Relaxed structures: I-42m Cu2ZnGeSe4(001) on P21/m HfSe3(001)

2 cells of Cu2ZnGeSe4(001) on 3 of HfSe3(001), with [010] along [100]; the film is strained by +0.4% and −3.3% in the plane and +1.9% along its normal. The learned potential PET-MAD placed the film on the substrate, for up to three pairs of terminations. DFT then relaxed up to 6 Å on each side of the interface, with the rest of the substrate held and the rest of the film rigid, and the same atoms of each slab alone.

The interface (16 Cu, 8 Ge, 18 Hf, 86 Se and 8 Zn atoms), relaxed in r2SCAN+rVV10:
136
Lattice="0 5.3766 0 -11.1691 0 0 0 0 64" pbc="T T F"
Se -10.245 2.143 7.781
Se -6.521 2.143 7.781
Se -2.799 2.143 7.781
Se -10.237 5.163 7.759
Se -6.514 5.163 7.759
Se -2.791 5.163 7.759
Hf -8.38 0.96 9.381
Hf -4.656 0.96 9.381
Hf -0.933 0.96 9.381
Se -8.377 3.65 10.371
Se -4.654 3.65 10.371
Se -0.93 3.65 10.371
Se -10.239 0.956 11.351
Se -6.516 0.956 11.351
Se -2.793 0.956 11.351
Hf -10.238 3.645 12.338
Hf -6.515 3.645 12.338
Hf -2.792 3.645 12.338
Se -8.377 2.452 13.935
Se -4.654 2.452 13.935
Se -0.931 2.452 13.935
Se -8.377 4.816 13.967
Se -4.654 4.816 13.967
Se -0.931 4.816 13.967
Se -10.238 1.014 17.178
Se -6.515 1.014 17.178
Se -2.792 1.014 17.178
Se -10.238 3.378 17.21
Se -6.515 3.378 17.21
Se -2.792 3.378 17.21
Hf -8.377 2.184 18.808
Hf -4.654 2.184 18.808
Hf -0.931 2.184 18.808
Se -8.377 4.875 19.787
Se -4.654 4.875 19.787
Se -0.931 4.875 19.787
Se -10.238 2.185 20.774
Se -6.515 2.185 20.774
Se -2.792 2.185 20.774
Hf -10.238 4.876 21.753
Hf -6.515 4.876 21.753
Hf -2.792 4.876 21.753
Se -8.377 0.67 23.383
Se -4.654 0.67 23.383
Se -0.931 0.67 23.383
Se -8.377 3.683 23.351
Se -4.654 3.683 23.351
Se -0.931 3.683 23.351
Se -10.238 2.244 26.593
Se -6.515 2.244 26.593
Se -2.792 2.244 26.593
Se -10.238 4.609 26.625
Se -6.515 4.609 26.625
Se -2.792 4.609 26.625
Hf -8.377 3.415 28.223
Hf -4.654 3.415 28.223
Hf -0.931 3.415 28.223
Se -8.388 0.737 29.22
Se -4.645 0.728 29.203
Se -0.926 0.734 29.206
Se -10.233 3.413 30.195
Se -6.512 3.407 30.191
Se -2.797 3.416 30.183
Hf -10.267 0.738 31.195
Hf -6.5 0.721 31.163
Hf -2.783 0.731 31.185
Se -8.38 4.837 32.65
Se -4.664 4.886 32.726
Se -0.931 4.872 32.722
Se -4.635 1.874 32.846
Se -0.959 2.04 32.785
Se -8.327 1.823 32.959
Cu -1.526 2.201 35.127
Cu -7.473 2.034 35.252
Se -5.838 0.62 36.021
Se -3.085 3.667 35.977
Se -0.157 0.629 36.11
Se -8.765 3.707 36.127
Zn -4.453 2.154 37.373
Zn -10.038 2.149 37.536
Ge -1.662 4.826 37.518
Ge -7.247 4.838 37.558
Se -3.056 0.803 38.929
Se -8.597 0.803 39.022
Se -5.847 3.482 38.95
Se -0.323 3.493 39.006
Cu -10.042 4.827 40.318
Cu -4.447 4.837 40.311
Cu -1.693 2.113 40.351
Cu -7.215 2.169 40.36
Se -5.822 0.82 41.715
Se -0.237 0.82 41.715
Se -8.668 3.466 41.715
Se -3.084 3.466 41.715
Ge -10.037 2.143 43.178
Ge -4.453 2.143 43.178
Zn -7.246 4.832 43.17
Zn -1.661 4.832 43.17
Se -8.665 0.816 44.636
Se -3.081 0.816 44.636
Se -5.827 3.469 44.633
Se -0.242 3.469 44.633
Cu -7.244 2.144 46.008
Cu -1.66 2.144 46.008
Cu -10.039 4.829 46.017
Cu -4.455 4.829 46.017
Se -5.876 0.777 47.389
Se -0.291 0.777 47.389
Se -8.614 3.508 47.389
Se -3.029 3.508 47.389
Zn -10.038 2.144 48.844
Zn -4.454 2.144 48.844
Ge -7.245 4.831 48.852
Ge -1.66 4.831 48.852
Se -8.619 0.781 50.307
Se -3.034 0.781 50.307
Se -5.873 3.505 50.31
Se -0.288 3.505 50.31
Cu -7.247 2.141 51.691
Cu -1.662 2.141 51.691
Cu -10.037 4.832 51.682
Cu -4.452 4.832 51.682
Se -5.821 0.803 53.056
Se -0.237 0.803 53.056
Se -8.667 3.484 53.059
Se -3.083 3.484 53.059
Ge -10.037 2.145 54.508
Ge -4.453 2.145 54.508
Zn -7.247 4.834 54.576
Zn -1.663 4.834 54.576
Se -8.514 1.046 56.001
Se -2.929 1.046 56.001
Se -5.968 3.256 56
Se -0.384 3.256 56
Cu -10.038 4.843 56.245
Cu -4.454 4.843 56.245

The strained slab of I-42m Cu2ZnGeSe4(001) alone (16 Cu, 8 Ge, 32 Se and 8 Zn atoms), relaxed in r2SCAN+rVV10:
64
Lattice="0 5.3766 0 -11.1691 0 0 0 0 33.6" pbc="T T F"
Cu -7.24 2.135 6.568
Cu -1.655 2.134 6.566
Se -0.13 0.55 6.804
Se -5.715 0.55 6.805
Se -8.763 3.722 6.806
Se -3.178 3.721 6.804
Zn -10.031 2.135 8.242
Zn -4.445 2.135 8.242
Ge -7.238 4.823 8.312
Ge -1.653 4.823 8.312
Se -8.604 0.793 9.761
Se -3.019 0.792 9.761
Se -5.872 3.476 9.761
Se -0.288 3.476 9.761
Cu -10.029 4.821 11.108
Cu -4.444 4.821 11.108
Cu -7.236 2.132 11.154
Cu -1.652 2.132 11.154
Se -5.814 0.808 12.508
Se -0.23 0.808 12.508
Se -8.661 3.454 12.507
Se -3.076 3.454 12.507
Ge -10.03 2.131 13.97
Ge -4.445 2.131 13.97
Zn -7.239 4.82 13.962
Zn -1.654 4.82 13.962
Se -8.658 0.804 15.428
Se -3.073 0.804 15.428
Se -5.819 3.457 15.425
Se -0.235 3.457 15.425
Cu -7.237 2.132 16.8
Cu -1.652 2.132 16.8
Cu -10.032 4.817 16.809
Cu -4.447 4.817 16.809
Se -5.869 0.766 18.181
Se -0.284 0.766 18.181
Se -8.607 3.496 18.181
Se -3.022 3.496 18.181
Zn -10.031 2.132 19.636
Zn -4.446 2.132 19.636
Ge -7.238 4.819 19.644
Ge -1.653 4.819 19.644
Se -8.612 0.769 21.099
Se -3.027 0.769 21.099
Se -5.866 3.493 21.102
Se -0.281 3.493 21.102
Cu -7.239 2.129 22.483
Cu -1.655 2.129 22.483
Cu -10.029 4.82 22.474
Cu -4.445 4.82 22.474
Se -5.814 0.792 23.849
Se -0.229 0.792 23.849
Se -8.66 3.472 23.851
Se -3.076 3.472 23.851
Ge -10.03 2.133 25.3
Ge -4.446 2.133 25.3
Zn -7.24 4.822 25.368
Zn -1.655 4.822 25.368
Se -8.507 1.034 26.793
Se -2.922 1.034 26.793
Se -5.961 3.244 26.792
Se -0.376 3.244 26.792
Cu -10.031 4.831 27.037
Cu -4.446 4.831 27.037
